Relaxed structures: Fm-3m Au(111) on P-3m1 SrMg2N2(0001)

13 cells of Au(111) on 9 of SrMg2N2(0001), with [4-1-3] along [11-20]; the film is strained by +3.1% and +3.1% in the plane and −4.0% along its normal. The learned potential PET-MAD placed the film on the substrate, for up to three pairs of terminations. DFT then relaxed up to 6 Å on each side of the interface, with the rest of the substrate held and the rest of the film rigid, and the same atoms of each slab alone.

The interface (Au65Mg54N54Sr27), relaxed in r2SCAN+rVV10:
200
Lattice="10.808 0 0 -5.404 9.36 0 0 0 43.2" pbc="T T F"
Mg 1.801 1.041 7.168
Mg 5.403 1.041 7.168
Mg 9.006 1.041 7.168
Mg -0.001 4.161 7.168
Mg 3.602 4.161 7.168
Mg 7.205 4.161 7.168
Mg -1.802 7.281 7.168
Mg 1.801 7.281 7.168
Mg 5.403 7.281 7.168
N 0 2.079 7.753
N 3.602 2.079 7.753
N 7.205 2.079 7.753
N -1.802 5.199 7.753
N 1.801 5.199 7.753
N 5.404 5.199 7.753
N -3.603 8.319 7.753
N 0 8.319 7.753
N 3.602 8.319 7.753
Sr 0.009 0.006 9.522
Sr 3.612 0.006 9.522
Sr 7.214 0.006 9.522
Sr -1.792 3.126 9.522
Sr 1.81 3.126 9.522
Sr 5.413 3.126 9.522
Sr -3.594 6.246 9.522
Sr 0.009 6.246 9.522
Sr 3.612 6.246 9.522
N 1.803 1.04 11.313
N 5.406 1.04 11.313
N 9.009 1.04 11.313
N 0.002 4.16 11.313
N 3.605 4.16 11.313
N 7.207 4.16 11.313
N -1.799 7.28 11.313
N 1.803 7.28 11.313
N 5.406 7.28 11.313
Mg 0 2.08 11.862
Mg 3.603 2.08 11.862
Mg 7.205 2.08 11.862
Mg -1.801 5.2 11.862
Mg 1.801 5.2 11.862
Mg 5.404 5.2 11.862
Mg -3.603 8.32 11.862
Mg 0 8.32 11.862
Mg 3.603 8.32 11.862
Mg 1.801 1.04 13.517
Mg 5.404 1.04 13.517
Mg 9.007 1.04 13.517
Mg 0 4.16 13.517
Mg 3.603 4.16 13.517
Mg 7.205 4.16 13.517
Mg -1.801 7.28 13.517
Mg 1.801 7.28 13.517
Mg 5.404 7.28 13.517
N 0 2.08 14.078
N 3.603 2.08 14.078
N 7.205 2.08 14.078
N -1.801 5.2 14.078
N 1.801 5.2 14.078
N 5.404 5.2 14.078
N -3.603 8.32 14.078
N 0 8.32 14.078
N 3.603 8.32 14.078
Sr 0 0 15.857
Sr 3.603 0 15.857
Sr 7.205 0 15.857
Sr -1.801 3.12 15.857
Sr 1.801 3.12 15.857
Sr 5.404 3.12 15.857
Sr -3.603 6.24 15.857
Sr 0 6.24 15.857
Sr 3.603 6.24 15.857
N 1.801 1.04 17.635
N 5.404 1.04 17.635
N 9.007 1.04 17.635
N 0 4.16 17.635
N 3.603 4.16 17.635
N 7.205 4.16 17.635
N -1.801 7.28 17.635
N 1.801 7.28 17.635
N 5.404 7.28 17.635
Mg 0 2.08 18.197
Mg 3.603 2.08 18.197
Mg 7.205 2.08 18.197
Mg -1.801 5.2 18.197
Mg 1.801 5.2 18.197
Mg 5.404 5.2 18.197
Mg -3.603 8.32 18.197
Mg 0 8.32 18.197
Mg 3.603 8.32 18.197
Mg 1.801 1.046 19.848
Mg -1.798 7.278 19.848
Mg 5.411 1.044 19.862
Mg 8.997 1.04 19.862
Mg 0.002 4.162 19.852
Mg 3.602 4.162 19.856
Mg 7.198 4.153 19.862
Mg 1.802 7.281 19.858
Mg 5.397 7.278 19.858
N -0.002 2.085 20.407
N 3.606 2.085 20.419
N 7.2 2.077 20.441
N -1.798 5.198 20.405
N 1.804 5.203 20.424
N 5.394 5.194 20.424
N -3.602 8.323 20.394
N 0.006 8.322 20.421
N 3.592 8.317 20.428
Sr 0.004 0.008 22.16
Sr -1.792 3.14 22.187
Sr 1.788 3.114 22.197
Sr 5.373 3.126 22.234
Sr -3.601 6.247 22.154
Sr -0.015 6.243 22.195
Sr 3.609 6.246 22.221
Sr 1.801 9.341 22.241
Sr -1.818 9.352 22.155
N 1.778 1.028 23.779
N -1.814 7.287 23.782
N 5.418 7.284 23.769
N 9.008 1.05 23.938
N -0.024 4.167 23.864
N 7.203 4.168 23.884
N 5.395 1.033 24.01
N 3.618 4.124 24.055
N 1.819 7.319 24.053
Mg 7.229 2.114 24.536
Mg -3.614 8.316 24.541
Mg 3.504 1.944 24.629
Mg 0.001 2.062 24.591
Mg 1.758 5.187 24.606
Mg -1.843 5.257 24.591
Mg 5.502 5.283 24.608
Mg -0.121 8.319 24.629
Mg 3.749 8.348 24.62
Au 5.603 1.188 26.529
Au 4.061 3.841 26.469
Au 1.852 7.815 26.492
Au 8.697 1.141 26.614
Au -0.837 3.786 26.715
Au 7.041 3.802 26.666
Au -3.481 6.575 26.85
Au 1.56 2.153 26.864
Au 4.456 6.583 26.853
Au -0.714 6.707 26.862
Au -5.146 9.031 26.853
Au -2.232 9.188 26.874
Au 1.664 5.053 27.167
Au 7.168 1.907 28.923
Au 5.159 4.133 28.987
Au 0.9 8.433 28.996
Au 3.762 9.109 29.025
Au 4.383 1.243 29.053
Au -0.722 2.478 29.102
Au 8.011 4.738 29.083
Au 1.457 0.517 29.192
Au 2.396 3.345 29.19
Au -0.024 5.395 29.221
Au 2.989 6.369 29.18
Au 5.925 7.006 29.195
Au -1.951 7.659 29.184
Au 7.643 0.255 31.385
Au -0.255 0.975 31.385
Au 2.655 1.695 31.385
Au 5.564 2.415 31.385
Au 8.474 3.135 31.385
Au 0.576 3.855 31.385
Au 3.486 4.575 31.385
Au 6.396 5.295 31.385
Au -1.502 6.015 31.385
Au 1.408 6.735 31.385
Au 4.317 7.455 31.385
Au -3.581 8.175 31.385
Au -0.671 8.895 31.385
Au 3.074 0.013 33.656
Au 5.984 0.733 33.656
Au 8.893 1.453 33.656
Au 0.995 2.173 33.656
Au 3.905 2.893 33.656
Au 6.815 3.613 33.656
Au -1.083 4.333 33.656
Au 1.827 5.053 33.656
Au 4.737 5.773 33.656
Au -3.162 6.493 33.656
Au -0.252 7.213 33.656
Au 2.658 7.933 33.656
Au 5.568 8.653 33.656
Au 1.412 0.494 35.972
Au 4.321 1.214 35.972
Au 7.231 1.934 35.972
Au -0.667 2.654 35.972
Au 2.243 3.374 35.972
Au 5.153 4.094 35.972
Au -2.745 4.814 35.972
Au 0.165 5.534 35.972
Au 3.074 6.254 35.972
Au 5.984 6.974 35.972
Au -1.914 7.694 35.972
Au 0.996 8.414 35.972
Au 3.906 9.134 35.972

The strained slab of Fm-3m Au(111) alone (Au65), relaxed in r2SCAN+rVV10:
65
Lattice="10.808 0 0 -5.404 9.36 0 0 0 22.4" pbc="T T F"
Au 2.964 0.005 6.685
Au 5.874 0.725 6.685
Au 8.784 1.445 6.685
Au 0.886 2.165 6.685
Au 3.796 2.885 6.685
Au 6.706 3.605 6.685
Au -1.193 4.325 6.685
Au 1.717 5.045 6.685
Au 4.627 5.765 6.685
Au -3.271 6.485 6.685
Au -0.361 7.205 6.685
Au 2.549 7.925 6.685
Au 5.458 8.645 6.685
Au 1.305 0.478 8.951
Au 4.215 1.198 8.951
Au 7.125 1.918 8.951
Au -0.774 2.638 8.951
Au 2.136 3.358 8.951
Au 5.046 4.078 8.951
Au 7.956 4.798 8.951
Au 0.058 5.518 8.951
Au 2.968 6.238 8.951
Au 5.877 6.958 8.951
Au -2.021 7.678 8.951
Au 0.889 8.398 8.951
Au 3.799 9.118 8.951
Au 7.556 0.251 11.198
Au -0.342 0.971 11.198
Au 2.568 1.691 11.198
Au 5.478 2.411 11.198
Au 8.388 3.131 11.198
Au 0.489 3.851 11.198
Au 3.399 4.571 11.198
Au 6.309 5.291 11.198
Au -1.589 6.011 11.198
Au 1.321 6.731 11.198
Au 4.231 7.451 11.198
Au -3.667 8.171 11.198
Au -0.758 8.891 11.198
Au 2.987 0.01 13.469
Au 5.897 0.73 13.469
Au 8.807 1.45 13.469
Au 0.909 2.17 13.469
Au 3.819 2.89 13.469
Au 6.728 3.61 13.469
Au -1.17 4.33 13.469
Au 1.74 5.05 13.469
Au 4.65 5.77 13.469
Au -3.248 6.49 13.469
Au -0.338 7.21 13.469
Au 2.572 7.93 13.469
Au 5.481 8.65 13.469
Au 1.325 0.49 15.786
Au 4.235 1.211 15.786
Au 7.145 1.931 15.786
Au -0.753 2.651 15.786
Au 2.156 3.37 15.786
Au 5.066 4.09 15.786
Au 7.976 4.811 15.786
Au 0.078 5.53 15.786
Au 2.988 6.251 15.786
Au 5.898 6.971 15.786
Au -2.001 7.691 15.786
Au 0.909 8.411 15.786
Au 3.819 9.13 15.786
